Relaxed crystal structures

YZr5N4 (C2/m), relaxed in r2SCAN:
{"group": "C2/m", "cell": {"a": 14.073, "b": 3.321, "c": 6.696, "beta": 104.52}, "sites": [["Y", "2a", 0, 0, 0], ["Zr", "2c", 0, 0, 0.5], ["Zr", "4i", 0.3287, 0, 0.6822], ["Zr", "4i", 0.3361, 0, 0.1512], ["N", "4i", 0.1717, 0, 0.0873], ["N", "4i", 0.4947, 0, 0.734]]}
